Relaxed structures from a DFT study of these cases:
- Fe on Ga's site with added H near the interface of amorphous SiO2 on amorphous InGaZnO4 (model 2)
- Fe on Ga's site near the interface of amorphous SiO2 on amorphous InGaZnO4 (model 2)

They can include metastable forms and reference structures, such as a clean host or a free molecule. Learned potentials proposed many of the starting structures, and made any amorphous part.

A periodic cell (FeGa19HIn20O150Si35Zn20, charge +4), relaxed in r2SCAN:
246
Lattice="11 0 0 0 11 0 0 0 26.7144" pbc="T T T"
O 4.746 3.109 0.011
O 1.298 6.963 0.105
In 10.991 9.133 0.119
Zn 8.97 1.186 0.22
O 6.962 1.373 0.208
O 3.621 9.141 0.16
Zn 10.72 3.451 0.574
O 7.238 3.862 0.578
O 6.651 6.825 0.717
Zn 5.837 0.052 0.923
O 6.804 9.415 0.89
O 9.708 10.61 1.035
Ga 2.573 10.563 1.113
Zn 2.804 7.685 1.197
O 9.918 7.935 1.482
Zn 2.379 2.613 1.689
Zn 0.017 6.328 1.656
O 9.559 2.426 1.82
O 3.896 6.279 1.763
O 1.545 9.149 1.822
O 4.225 0.082 1.86
O 0.997 4.168 1.957
O 9.142 5.405 2.044
O 1.602 0.894 2.132
In 8.503 9.284 2.251
Zn 10.546 0.778 2.463
In 5.715 6.67 2.587
In 7.958 3.485 2.657
O 3.377 3.341 3.134
O 1.194 6.743 3.211
In 2.781 5.327 3.262
O 7.475 7.733 3.354
O 6.632 2.103 3.481
Ga 4.553 10.258 3.52
O 6.837 5.149 3.626
Ga 1.576 8.526 3.627
O 8.962 10.877 3.588
Ga 8.565 6.164 3.663
O 3.506 8.739 3.745
In 0.155 3.574 3.768
O 6.37 10.24 3.772
Zn 4.806 2.424 3.985
Zn 1.933 0.737 4.138
O 0.247 1.624 4.338
O 9.283 4.047 4.412
O 4.444 6.251 4.443
O 3.829 0.646 4.516
Ga 7.359 0.712 4.467
O 0.895 9.954 4.631
Zn 6.911 8.741 5.068
Zn 10.119 0.078 5.178
O 1.592 4.612 5.175
O 9.437 6.735 5.201
Ga 5.827 5.229 5.327
Ga 3.757 7.741 5.478
O 8.671 1.314 5.725
O 4.735 3.658 5.692
O 1.832 7.768 5.651
O 6.66 6.88 5.984
O 5.008 9.104 5.978
O 6.181 1.001 6.247
Ga 2.886 3.626 6.171
In 0.352 6.283 6.165
O 8.289 9.604 6.161
In 9.169 3.23 6.443
O 7.254 4.426 6.389
Ga 1.138 9.441 6.499
In 4.282 0.157 6.556
O 2.589 1.811 6.555
Ga 8.257 6.083 6.633
O 0.036 10.941 6.928
Zn 6.228 2.83 7.048
O 4.075 6.71 7.068
Zn 7.824 0.351 7.328
O 9.797 5.174 7.278
Zn 5.686 7.82 7.425
O 2.698 9.96 7.367
Ga 0.982 1.397 7.476
O 10.944 2.888 7.548
O 10.897 8.309 7.492
Ga 9.083 8.816 7.591
O 2.91 4.125 7.942
O 7.931 2.293 8.106
O 1.165 6.111 8.248
O 8.238 7.229 8.17
Ga 3.033 5.976 8.344
O 4.51 0.728 8.73
Zn 0.136 4.45 8.713
Zn 3.324 2.394 8.769
O 8.365 10.042 8.824
O 5.583 3.31 8.901
O 5.465 8.697 9.066
O 1.693 1.357 9.203
In 3.607 9.713 9.23
H 6.191 6.387 9.291
Ga 0.68 7.785 9.256
O 6.657 5.537 9.352
O 2.658 7.733 9.621
Ga 8.679 6.153 9.701
Ga 8.466 2.64 9.826
O 4.172 5.689 9.869
O 9.849 1.469 10.149
Fe 5.38 4.436 10.067
O 9.241 4.373 10.148
O 0.513 9.53 10.076
Zn 9.826 10.518 10.061
O 10.282 7.039 10.176
In 7.03 8.976 10.369
Ga 0.564 1.969 10.491
In 5.098 1.209 10.745
O 3.977 3.071 10.663
O 0.94 3.818 10.689
O 7.211 2.084 11.105
O 7.855 7.107 11.106
O 3.524 10.635 11.139
Ga 3.637 7.12 11.217
O 6.068 10.511 11.459
Ga 2.615 3.975 11.559
O 8.732 9.725 11.556
O 5.856 4.602 11.683
In 1.553 10.141 11.771
Zn 10.431 4.673 11.857
O 5.266 7.808 11.912
O 0.878 1.124 12.07
O 2.923 5.688 12.217
In 9.666 7.924 12.21
O 2.674 8.295 12.345
In 7.595 0.315 12.542
Zn 6.96 3.285 12.741
O 10.777 6.281 12.773
In 6.707 6.414 12.763
In 4.327 9.555 12.966
O 2.552 3.341 13.268
Zn 1.407 7.058 13.257
O 0.278 9.052 13.299
O 5.999 1.806 13.414
O 8.038 4.732 13.409
O 10.3 3.513 13.553
O 9.032 0.827 13.794
O 8.199 7.541 13.781
O 2.392 10.511 13.811
In 0.869 2.103 13.876
In 3.373 4.972 14.264
O 5.25 6.086 14.323
O 5.604 10.474 14.26
Si 9.136 4.145 14.531
Si 1.094 9.845 14.501
Si 5.521 1.008 14.781
O 0.127 0.06 15.009
Si 9.479 0.031 15.114
O 2.121 6.444 15.069
O 4.047 1.504 15.222
O 8.816 9.576 15.191
O 8.231 3.059 15.319
Si 8.146 8.122 15.301
O 4 8.163 15.428
Si 5.265 7.143 15.606
O 1.586 2.582 15.668
O 9.754 5.09 15.694
O 6.565 8.055 15.669
O 1.422 8.871 15.729
O 6.536 1.26 16.016
Si 2.518 7.727 16.019
Si 3.083 2.403 16.149
O 3.829 3.952 16.143
O 9.123 0.836 16.447
Si 7.945 1.935 16.456
O 8.905 7.347 16.473
O 5.025 6.189 16.877
Si 9.335 5.904 17.058
Si 4.598 4.729 17.421
O 2.631 7.525 17.59
O 3.065 1.916 17.659
O 5.869 3.878 17.836
O 8.109 5.178 17.823
O 8.004 2.532 17.939
O 10.494 6.146 18.148
O 0.68 0.777 18.435
Si 7.36 3.903 18.481
O 3.591 4.837 18.645
Si 1.951 1.758 18.818
Si 2.579 7.914 19.172
O 1.354 3.182 19.279
O 9.817 9.773 19.299
O 2.971 9.455 19.432
Si 10.814 0.039 19.606
Si 10.834 6.539 19.699
O 1.113 7.517 19.685
O 2.847 1.076 19.981
O 3.631 7.038 20.011
O 7.352 3.896 20.085
Si 3.765 5.445 20.155
O 9.902 1.12 20.421
O 0.1 5.153 20.509
O 9.691 7.414 20.458
Si 2.539 10.586 20.52
Si 9.282 8.969 20.646
O 0.94 10.474 20.643
Si 1.227 3.996 20.672
O 5.222 5.206 20.734
O 2.626 4.736 21.041
O 7.7 9.008 21.043
Si 6.492 4.452 21.345
O 0.953 2.888 21.824
Si 9.386 0.568 21.863
O 9.821 9.952 21.893
O 7.767 0.499 22.004
O 3.203 10.454 21.959
O 7.382 5.501 22.167
O 5.936 3.26 22.288
Si 7.243 9.966 22.294
O 5.656 9.817 22.388
O 10.036 1.499 23.013
Si 4.396 10.593 23.006
Si 0.454 2.263 23.209
O 4.88 1.089 23.366
O 9.61 4.931 23.432
O 8.875 7.351 23.411
Si 8.257 5.843 23.465
Si 5.338 2.605 23.613
O 7.842 9.657 23.795
O 1.391 1.207 24.048
O 3.98 3.333 24.207
O 0.481 3.464 24.298
O 0.912 6.01 24.402
Si 8.893 8.602 24.43
O 3.86 9.905 24.369
Si 10.763 4.873 24.53
O 6.459 2.754 24.8
O 7.463 5.571 24.828
O 10.32 9.141 24.907
O 3.147 7.358 24.978
O 5.594 8.29 25.43
Si 4.019 8.674 25.37
Si 2.046 6.3 25.512
Si 1.195 1.24 25.659
Si 3.478 3.464 25.724
O 8.203 8.051 25.847
O 2.774 4.895 25.969
O 10.189 4.904 26.091
O 10.769 1.786 26.216
O 2.377 2.318 26.289
O 1.509 10.778 26.296
Si 6.347 2.824 26.41
Si 6.741 8.183 26.533
In 8.263 5.641 26.705

A periodic cell (FeGa19HIn20O150Si35Zn20, charge +1, net moment 5 μB), relaxed in r2SCAN:
246
Lattice="11 0 0 0 11 0 0 0 26.7144" pbc="T T T"
In 8.307 5.705 0.042
O 1.296 6.996 0.044
In 10.985 9.09 0.066
Zn 8.944 1.121 0.226
O 6.946 1.385 0.193
O 3.53 9.087 0.182
O 7.206 3.905 0.549
Zn 10.635 3.428 0.57
O 6.703 6.895 0.723
O 6.837 9.465 0.923
O 9.733 10.559 1.004
Zn 5.898 0.117 1.114
Ga 2.526 10.55 1.108
Zn 2.719 7.634 1.3
O 9.839 7.814 1.302
Zn 2.277 2.641 1.663
O 3.984 6.288 1.737
Zn 10.998 6.291 1.683
O 4.18 0.076 1.844
O 9.472 2.383 1.776
O 1.441 9.189 1.816
O 0.902 4.177 1.914
O 9.105 5.355 2.039
O 1.557 0.909 2.088
In 8.574 9.214 2.261
Zn 10.5 0.771 2.456
In 7.915 3.497 2.624
In 5.77 6.715 2.594
O 3.38 3.358 3.007
O 1.408 6.79 2.965
In 2.893 5.338 3.278
O 6.567 2.082 3.362
O 7.499 7.712 3.424
Ga 4.492 10.283 3.521
O 6.825 5.149 3.624
Ga 1.488 8.543 3.641
O 8.913 10.843 3.558
O 3.431 8.791 3.734
O 6.31 10.266 3.706
In 0.15 3.685 3.798
Ga 8.643 6.096 3.762
Zn 4.757 2.44 3.973
Zn 1.881 0.774 4.097
O 0.22 1.713 4.279
Ga 7.319 0.731 4.415
O 9.242 4.154 4.399
O 3.767 0.679 4.503
O 4.473 6.343 4.452
O 0.834 10.031 4.585
O 9.932 6.961 4.686
Zn 6.907 8.769 5.032
Zn 10.088 0.194 5.149
O 1.581 4.69 5.116
Ga 5.811 5.195 5.279
Ga 3.673 7.812 5.448
O 4.6 3.734 5.543
O 8.617 1.411 5.622
O 1.735 7.825 5.56
O 5.028 9.115 5.916
O 6.679 6.758 6.116
O 6.146 1.016 6.156
Ga 2.836 3.721 6.173
In 0.203 6.382 6.172
O 8.203 9.655 6.169
In 9.095 3.278 6.409
O 7.092 4.25 6.364
Ga 1.042 9.526 6.444
In 4.247 0.193 6.541
O 2.593 1.907 6.568
O 0.021 0.07 6.919
O 3.925 6.896 7.079
Zn 6.164 2.73 7.154
O 9.544 5.296 7.229
Zn 7.812 0.43 7.269
Ga 7.723 5.791 7.34
Zn 5.622 7.865 7.331
O 2.64 9.949 7.259
O 10.959 3.053 7.438
Ga 0.977 1.525 7.46
O 10.813 8.406 7.474
Ga 8.987 8.847 7.581
O 2.843 4.33 7.902
O 8.045 2.293 8.112
O 1.011 6.179 8.223
Ga 2.937 6.138 8.397
O 8.132 7.418 8.376
O 4.727 0.216 8.608
Zn 10.948 4.56 8.681
O 5.31 2.971 8.843
O 8.326 10.133 8.825
Zn 3.269 2.744 8.892
O 7.128 5.213 9.082
O 1.756 1.491 9.164
Ga 0.572 7.869 9.242
O 5.395 8.416 9.174
In 3.394 9.715 9.191
H 5.169 7.517 9.509
O 2.501 7.792 9.596
Ga 8.558 2.718 9.808
O 4.227 5.945 9.818
Ga 8.642 6.175 9.845
Fe 5.551 4.55 9.944
O 0.503 9.64 10.033
Zn 9.814 10.607 10.037
O 9.945 1.538 10.151
O 9.455 4.403 10.184
In 5.239 1.293 10.339
O 10.237 7.137 10.254
In 7.119 9.011 10.321
Ga 0.662 2.006 10.542
O 3.871 2.885 10.818
O 1.03 3.812 10.872
O 7.285 2.163 11.073
O 3.452 10.619 11.078
O 7.813 7.155 11.197
Ga 3.618 7.071 11.265
O 6.08 10.597 11.304
O 8.75 9.783 11.569
Ga 2.696 3.887 11.734
O 5.883 4.77 11.777
In 1.52 10.132 11.788
Zn 10.534 4.668 11.941
O 5.223 7.867 11.949
O 0.901 1.129 12.126
O 2.928 5.661 12.294
In 9.619 7.956 12.286
O 2.63 8.279 12.329
In 7.57 0.422 12.476
Zn 6.885 3.407 12.678
In 6.646 6.433 12.813
In 4.356 9.661 12.793
O 10.737 6.305 12.857
Zn 1.395 7.064 13.263
O 0.268 9.066 13.345
O 6.161 1.859 13.502
O 2.589 3.377 13.483
O 8.066 4.75 13.521
O 10.32 3.478 13.631
O 8.974 0.75 13.847
O 2.414 10.498 13.83
In 0.904 2.099 13.944
O 8.13 7.595 13.853
O 5.605 10.501 14.186
In 3.431 5.067 14.323
O 5.245 6.21 14.449
Si 1.11 9.862 14.524
Si 9.146 4.119 14.588
Si 5.594 1.011 14.778
O 0.142 0.085 15.017
O 2.132 6.507 15.115
Si 9.494 0.007 15.153
O 4.133 1.537 15.251
O 8.922 9.524 15.341
O 8.264 3.052 15.436
Si 8.134 8.128 15.384
O 3.994 8.241 15.63
Si 5.267 7.238 15.74
O 1.615 2.474 15.778
O 9.822 5.044 15.758
O 6.568 8.153 15.822
O 1.408 8.922 15.793
O 6.582 1.166 16.065
Si 2.494 7.772 16.09
Si 3.144 2.407 16.171
O 3.853 3.984 16.19
O 9.173 0.817 16.5
Si 7.966 1.884 16.508
O 8.85 7.264 16.525
O 5.054 6.231 16.99
Si 9.376 5.857 17.095
Si 4.627 4.748 17.463
O 3.164 1.936 17.7
O 2.532 7.507 17.664
O 5.902 3.896 17.868
O 8.21 5.092 17.917
O 7.969 2.445 18.016
O 10.543 6.18 18.166
O 0.736 0.776 18.427
Si 7.384 3.85 18.53
O 3.614 4.823 18.688
Si 2.005 1.765 18.811
Si 2.559 7.912 19.233
O 1.383 3.183 19.271
O 9.852 9.77 19.27
O 2.97 9.451 19.479
Si 10.838 0.049 19.582
Si 10.832 6.545 19.729
O 1.111 7.522 19.809
O 2.873 1.081 19.999
O 3.633 7.037 20.044
O 7.345 3.867 20.136
Si 3.769 5.444 20.187
O 9.9 1.133 20.364
O 9.663 7.421 20.448
O 0.089 5.138 20.511
Si 2.539 10.601 20.549
Si 9.27 8.986 20.615
Si 1.226 3.988 20.669
O 0.941 10.508 20.653
O 5.223 5.213 20.775
O 7.678 9.04 20.978
O 2.614 4.74 21.06
Si 6.484 4.438 21.385
Si 9.361 0.589 21.804
O 0.947 2.864 21.797
O 9.797 9.979 21.848
O 7.738 0.53 21.906
O 3.181 10.47 21.996
O 7.359 5.482 22.219
Si 7.224 9.999 22.238
O 5.9 3.233 22.286
O 5.636 9.835 22.347
O 9.996 1.522 22.957
Si 4.389 10.583 23.035
Si 0.425 2.26 23.189
O 4.881 1.074 23.398
O 9.626 4.997 23.409
O 8.82 7.405 23.364
Si 8.258 5.882 23.494
Si 5.32 2.599 23.632
O 7.839 9.728 23.727
O 1.349 1.198 24.019
O 3.957 3.328 24.195
O 0.454 3.47 24.253
O 0.942 5.999 24.366
Si 8.876 8.662 24.383
O 3.853 9.889 24.384
Si 10.768 4.89 24.517
O 6.454 2.776 24.79
O 10.318 9.168 24.838
O 7.511 5.616 24.873
O 3.18 7.34 24.93
Si 3.995 8.665 25.412
Si 2.061 6.312 25.491
O 5.579 8.339 25.475
Si 1.166 1.235 25.64
Si 3.459 3.462 25.721
O 8.172 8.16 25.79
O 2.777 4.903 25.959
O 10.199 4.904 26.066
O 10.734 1.778 26.174
O 2.339 2.331 26.247
O 1.51 10.779 26.253
Si 6.34 2.84 26.408
Si 6.755 8.256 26.55
O 4.73 3.096 26.699

A periodic cell (FeGa19HIn20O150Si35Zn20, charge +1, net moment 5 μB), relaxed in r2SCAN:
246
Lattice="11 0 0 0 11 0 0 0 26.7144" pbc="T T T"
In 8.291 5.701 0.049
O 1.277 6.997 0.06
In 10.96 9.106 0.087
Zn 8.939 1.137 0.245
O 6.935 1.391 0.188
O 3.516 9.104 0.177
Zn 10.637 3.439 0.588
O 7.195 3.904 0.562
O 6.68 6.885 0.724
O 6.809 9.457 0.925
Zn 5.864 0.108 1.049
O 9.71 10.57 1.028
Ga 2.508 10.562 1.125
Zn 2.711 7.653 1.298
O 9.809 7.833 1.32
Zn 2.279 2.625 1.689
O 3.954 6.289 1.728
Zn 10.972 6.315 1.691
O 4.179 0.074 1.837
O 9.469 2.396 1.792
O 1.431 9.189 1.821
O 0.911 4.17 1.939
O 9.098 5.358 2.048
O 1.558 0.905 2.13
In 8.531 9.223 2.283
Zn 10.493 0.77 2.484
In 7.899 3.491 2.644
In 5.742 6.702 2.596
O 3.387 3.361 3.021
O 1.362 6.795 2.989
In 2.841 5.332 3.249
O 6.57 2.071 3.404
O 7.47 7.703 3.426
Ga 4.497 10.258 3.504
O 6.801 5.141 3.636
Ga 1.495 8.551 3.648
O 8.894 10.848 3.572
O 3.437 8.761 3.712
O 6.307 10.235 3.745
In 0.118 3.661 3.804
Ga 8.616 6.103 3.757
Zn 4.752 2.421 3.965
Zn 1.868 0.801 4.184
O 0.165 1.689 4.284
Ga 7.312 0.703 4.443
O 9.217 4.143 4.409
O 4.44 6.301 4.433
O 3.785 0.66 4.484
O 0.842 10.024 4.607
O 9.858 6.947 4.759
O 1.561 4.676 5.112
Zn 6.875 8.734 5.095
Zn 10.042 0.139 5.176
Ga 5.767 5.199 5.294
Ga 3.669 7.771 5.452
O 4.607 3.676 5.592
O 1.738 7.808 5.567
O 8.59 1.401 5.67
O 4.98 9.079 5.933
O 6.609 6.818 6.113
O 8.239 9.637 6.15
O 6.134 0.973 6.216
Ga 2.795 3.668 6.153
In 0.212 6.366 6.175
O 2.453 1.848 6.412
In 9.074 3.284 6.421
O 7.08 4.301 6.38
In 4.23 0.125 6.505
Ga 1.039 9.504 6.464
O 10.973 0.022 6.933
O 3.927 6.758 7.037
Zn 6.069 2.744 7.073
O 9.554 5.299 7.242
Ga 7.792 5.913 7.201
Zn 7.815 0.445 7.314
O 2.635 9.926 7.271
Ga 0.911 1.5 7.439
O 10.921 3.042 7.446
Zn 5.522 7.825 7.471
O 10.821 8.375 7.497
Ga 8.995 8.877 7.605
O 2.854 4.182 7.911
O 8.044 2.376 8.157
O 1.041 6.128 8.212
Ga 2.935 6.028 8.362
O 8.16 7.395 8.373
O 4.373 0.638 8.59
H 7.229 4.253 8.743
Zn 0.02 4.507 8.723
Zn 3.339 2.494 8.777
O 8.304 10.15 8.818
O 5.479 3.025 8.881
O 7.098 5.188 8.992
O 1.677 1.464 9.134
O 5.367 8.78 9.055
Ga 0.616 7.865 9.246
In 3.486 9.754 9.185
O 2.517 7.825 9.571
O 4.103 5.852 9.831
Ga 8.718 6.165 9.799
Ga 8.6 2.648 9.87
Fe 5.301 4.459 10.098
O 0.427 9.598 10.091
Zn 9.743 10.547 10.082
O 9.944 1.473 10.214
O 9.424 4.382 10.187
O 10.301 7.074 10.247
In 6.949 8.928 10.349
In 5.308 1.349 10.353
Ga 0.659 1.994 10.536
O 3.894 3.002 10.742
O 0.992 3.829 10.816
O 7.311 2.153 11.128
O 3.448 10.67 11.07
Ga 3.652 7.149 11.158
O 7.833 7.074 11.15
O 6.038 10.649 11.315
O 8.638 9.712 11.567
Ga 2.659 3.971 11.665
O 5.869 4.758 11.842
In 1.534 10.141 11.759
Zn 10.514 4.684 11.947
O 5.287 7.917 11.872
O 0.944 1.147 12.119
O 2.937 5.729 12.255
In 9.631 7.947 12.251
O 2.688 8.315 12.307
In 7.534 0.369 12.527
Zn 6.937 3.41 12.719
In 6.667 6.444 12.796
In 4.36 9.704 12.772
O 10.763 6.319 12.857
Zn 1.445 7.07 13.207
O 0.286 9.083 13.312
O 2.604 3.408 13.405
O 6.157 1.885 13.524
O 8.105 4.761 13.531
O 10.345 3.477 13.626
O 8.981 0.731 13.84
O 8.144 7.602 13.831
O 2.43 10.517 13.82
In 0.947 2.112 13.924
O 5.641 10.517 14.17
In 3.465 5.08 14.269
O 5.26 6.249 14.421
Si 1.125 9.87 14.499
Si 9.179 4.115 14.596
Si 5.603 1.023 14.79
O 0.161 0.094 15.005
Si 9.516 0.001 15.147
O 2.17 6.514 15.083
O 4.134 1.526 15.26
O 8.961 9.511 15.337
O 8.287 3.043 15.429
Si 8.156 8.124 15.366
O 4.013 8.264 15.631
O 1.641 2.527 15.749
Si 5.285 7.262 15.724
O 9.856 5.024 15.775
O 6.59 8.173 15.804
O 1.418 8.921 15.764
O 6.59 1.171 16.076
Si 2.51 7.777 16.066
Si 3.162 2.432 16.165
O 3.89 3.996 16.158
O 9.184 0.808 16.496
Si 7.983 1.881 16.508
O 8.856 7.243 16.502
O 5.085 6.243 16.967
Si 9.394 5.852 17.098
Si 4.652 4.762 17.439
O 2.533 7.514 17.642
O 3.161 1.968 17.695
O 5.922 3.906 17.86
O 8.233 5.089 17.928
O 7.986 2.445 18.015
O 10.554 6.194 18.17
O 0.737 0.794 18.419
Si 7.398 3.849 18.532
O 3.629 4.836 18.658
Si 2.006 1.782 18.807
Si 2.569 7.922 19.21
O 1.381 3.196 19.276
O 9.853 9.786 19.268
O 2.978 9.463 19.458
Si 10.841 0.063 19.575
Si 10.846 6.56 19.732
O 1.127 7.534 19.803
O 2.878 1.09 19.987
O 3.65 7.048 20.016
O 7.35 3.857 20.139
Si 3.784 5.455 20.159
O 9.909 1.147 20.364
O 0.101 5.155 20.519
O 9.679 7.438 20.453
Si 2.546 10.608 20.533
Si 9.279 9.001 20.616
O 0.948 10.515 20.639
Si 1.238 4.004 20.672
O 5.237 5.222 20.748
O 2.632 4.755 21.04
O 7.688 9.052 20.982
Si 6.483 4.44 21.379
Si 9.37 0.602 21.803
O 0.967 2.886 21.809
O 9.808 9.993 21.849
O 7.748 0.54 21.912
O 3.188 10.473 21.98
O 7.354 5.481 22.221
Si 7.231 10.009 22.241
O 5.879 3.247 22.286
O 5.642 9.849 22.347
O 10.005 1.539 22.954
Si 4.388 10.59 23.028
Si 0.433 2.274 23.194
O 4.871 1.083 23.397
O 9.614 4.99 23.42
O 8.814 7.402 23.374
Si 8.248 5.88 23.5
Si 5.304 2.609 23.633
O 7.841 9.732 23.73
O 1.347 1.208 24.031
O 3.94 3.333 24.202
O 0.455 3.479 24.265
O 0.922 6.01 24.378
Si 8.867 8.659 24.393
O 3.846 9.892 24.374
Si 10.756 4.893 24.529
O 6.439 2.788 24.791
O 7.498 5.614 24.878
O 3.157 7.349 24.937
O 10.306 9.165 24.856
Si 3.978 8.673 25.409
Si 2.041 6.32 25.503
O 5.561 8.336 25.475
Si 1.154 1.246 25.652
Si 3.445 3.47 25.729
O 8.154 8.157 25.795
O 2.761 4.909 25.964
O 10.187 4.906 26.078
O 10.723 1.791 26.185
O 2.33 2.337 26.262
O 1.491 10.792 26.272
Si 6.328 2.848 26.41
Si 6.735 8.246 26.552
O 4.72 3.105 26.705

A periodic cell (FeGa19HIn20O150Si35Zn20, charge +2, net moment 4 μB), relaxed in r2SCAN:
246
Lattice="11 0 0 0 11 0 0 0 26.7144" pbc="T T T"
In 8.387 5.753 0.067
In 10.986 9.02 0.055
Zn 9.016 1.147 0.214
O 6.981 1.43 0.181
O 3.539 9.052 0.154
O 7.254 3.923 0.543
Zn 10.731 3.502 0.586
O 6.717 6.885 0.746
Zn 5.864 0.126 0.934
O 6.777 9.451 0.919
O 9.72 10.534 0.989
Ga 2.546 10.502 1.081
Zn 2.672 7.56 1.224
O 9.75 7.812 1.319
Zn 2.355 2.552 1.656
O 3.954 6.238 1.701
O 4.212 0.06 1.807
O 9.579 2.405 1.832
O 1.454 9.165 1.821
O 1.029 4.088 1.988
O 1.588 0.85 2.122
O 9.08 5.324 2.097
Zn 10.724 6.524 2.316
In 8.485 9.215 2.257
Zn 10.551 0.698 2.416
In 7.903 3.433 2.579
In 5.726 6.659 2.582
O 3.462 3.283 3
O 1.474 6.814 2.983
In 2.832 5.229 3.171
O 6.619 2.014 3.41
O 7.458 7.64 3.476
Ga 4.552 10.266 3.469
O 6.76 5.069 3.639
Ga 1.622 8.572 3.634
O 8.954 10.8 3.555
In 0.058 3.563 3.732
O 3.526 8.756 3.735
Ga 8.5 5.986 3.827
O 6.35 10.186 3.772
Zn 4.812 2.384 3.972
Zn 1.916 0.752 4.116
Ga 7.383 0.642 4.41
O 0.236 1.64 4.353
O 9.176 4.045 4.404
O 4.43 6.247 4.43
O 3.812 0.63 4.504
O 10.049 6.739 4.463
O 0.918 9.991 4.626
Zn 10.118 0.099 5.145
O 1.529 4.608 5.103
Zn 6.855 8.672 5.114
Ga 5.749 5.147 5.31
Ga 3.719 7.709 5.455
O 4.587 3.634 5.58
O 1.789 7.78 5.596
O 8.622 1.295 5.683
O 5.007 9.022 5.994
Ga 2.778 3.626 6.108
In 0.245 6.306 6.108
O 6.154 0.895 6.241
O 6.62 6.701 6.19
O 8.252 9.518 6.159
O 7.11 4.215 6.343
In 9.071 3.208 6.388
In 4.263 0.084 6.519
Ga 1.089 9.451 6.475
O 2.521 1.829 6.581
O 10.987 10.94 6.942
Zn 6.183 2.644 7.067
O 3.958 6.713 7.064
O 9.546 5.263 7.179
Zn 7.84 0.318 7.298
O 2.665 9.946 7.336
Ga 0.882 1.433 7.445
Ga 7.708 5.72 7.357
O 10.884 2.966 7.471
Zn 5.56 7.771 7.511
O 10.839 8.298 7.472
Ga 9.004 8.749 7.605
O 2.91 4.171 7.898
O 7.947 2.261 8.127
H 4.277 4.044 8.069
O 1.047 6.079 8.195
O 5.237 3.731 8.384
Ga 2.93 6.061 8.395
O 8.144 7.301 8.411
Zn 10.927 4.519 8.645
O 4.474 0.74 8.675
Zn 3.219 2.322 8.746
O 8.359 10.053 8.817
O 5.399 8.765 9.091
O 1.587 1.369 9.184
O 7.159 5.116 9.205
Ga 0.626 7.818 9.234
In 3.533 9.722 9.208
O 2.558 7.746 9.562
Ga 8.511 2.702 9.798
O 4.169 5.778 9.844
Ga 8.707 6.138 9.881
Fe 5.579 4.543 9.956
Zn 9.82 10.546 10.025
O 0.509 9.574 10.05
O 9.842 1.496 10.247
O 9.492 4.353 10.172
O 10.31 7.063 10.252
In 7.036 8.927 10.335
Ga 0.567 2.009 10.549
O 4.103 3.04 10.57
In 5.132 1.181 10.651
O 1.097 3.79 10.814
O 7.186 2.174 11.031
O 3.525 10.661 11.109
Ga 3.711 7.093 11.179
O 7.874 7.119 11.212
O 6.115 10.54 11.424
O 8.747 9.735 11.547
Ga 2.808 3.943 11.569
O 5.941 4.796 11.671
In 1.561 10.135 11.755
Zn 10.628 4.693 11.902
O 5.299 7.855 11.931
O 0.923 1.119 12.099
O 2.992 5.683 12.246
In 9.681 7.955 12.271
O 2.708 8.296 12.27
In 7.661 0.394 12.458
Zn 6.925 3.385 12.663
O 10.814 6.313 12.838
In 6.718 6.447 12.831
In 4.378 9.596 12.893
Zn 1.483 7.063 13.213
O 2.74 3.311 13.29
O 0.317 9.081 13.302
O 6.118 1.841 13.429
O 8.085 4.737 13.448
O 10.379 3.522 13.591
O 9.048 0.81 13.807
O 2.454 10.497 13.804
In 0.98 2.135 13.871
O 8.224 7.566 13.854
O 5.621 10.496 14.239
In 3.447 5.008 14.273
O 5.291 6.155 14.406
Si 9.188 4.151 14.543
Si 1.145 9.864 14.499
Si 5.602 1.025 14.765
O 0.189 0.092 15.002
Si 9.538 0.046 15.122
O 2.179 6.475 15.07
O 4.139 1.545 15.233
O 8.918 9.576 15.266
O 8.308 3.077 15.375
Si 8.184 8.152 15.366
O 4.033 8.21 15.528
O 1.672 2.628 15.67
O 9.808 5.114 15.703
Si 5.307 7.207 15.686
O 6.603 8.13 15.75
O 1.448 8.894 15.739
O 6.611 1.239 16.021
Si 2.539 7.748 16.043
Si 3.169 2.439 16.151
O 3.91 3.99 16.162
O 9.2 0.853 16.463
Si 8.004 1.933 16.476
O 8.912 7.344 16.537
O 5.093 6.236 16.955
Si 9.389 5.9 17.074
Si 4.658 4.761 17.45
O 2.604 7.524 17.618
O 3.122 1.933 17.658
O 5.921 3.903 17.878
O 8.194 5.146 17.862
O 8.021 2.504 17.977
O 10.56 6.158 18.151
O 0.726 0.782 18.41
Si 7.413 3.893 18.518
O 3.62 4.842 18.65
Si 1.994 1.766 18.803
Si 2.59 7.921 19.197
O 1.388 3.189 19.262
O 9.85 9.775 19.259
O 2.999 9.458 19.456
Si 10.842 0.046 19.573
Si 10.857 6.549 19.711
O 1.131 7.533 19.741
O 2.881 1.08 19.971
O 3.649 7.04 20.021
O 7.4 3.913 20.124
Si 3.789 5.447 20.16
O 9.919 1.133 20.365
O 9.69 7.424 20.432
O 0.124 5.153 20.507
Si 2.555 10.6 20.531
Si 9.282 8.985 20.609
O 0.957 10.495 20.625
Si 1.25 3.992 20.664
O 5.253 5.217 20.719
O 2.648 4.732 21.039
O 7.692 9.037 20.975
Si 6.503 4.456 21.369
Si 9.384 0.584 21.805
O 0.972 2.867 21.792
O 9.816 9.973 21.842
O 7.762 0.53 21.906
O 3.185 10.481 21.985
O 7.335 5.497 22.248
Si 7.232 10.003 22.228
O 5.905 3.243 22.252
O 5.641 9.865 22.321
O 10.028 1.51 22.959
Si 4.398 10.609 23.019
Si 0.45 2.261 23.185
O 4.876 1.104 23.383
O 9.606 4.971 23.408
O 8.83 7.396 23.382
Si 8.254 5.878 23.516
Si 5.325 2.627 23.608
O 7.828 9.72 23.722
O 1.379 1.211 24.027
O 3.972 3.37 24.182
O 0.468 3.47 24.247
O 0.928 6.005 24.293
Si 8.869 8.665 24.386
O 3.893 9.921 24.386
Si 10.769 4.888 24.497
O 6.468 2.8 24.763
O 3.201 7.352 24.821
O 10.303 9.186 24.844
O 7.534 5.628 24.916
Si 2.047 6.368 25.401
Si 4.002 8.657 25.369
O 5.58 8.302 25.456
Si 1.203 1.255 25.647
Si 3.471 3.523 25.706
O 8.17 8.173 25.805
O 2.752 4.953 25.922
O 10.226 4.905 26.054
O 10.786 1.815 26.212
O 2.385 2.354 26.252
O 1.528 10.795 26.26
Si 6.367 2.889 26.378
Si 6.739 8.229 26.544
O 1.296 7.133 26.619
O 4.761 3.171 26.679
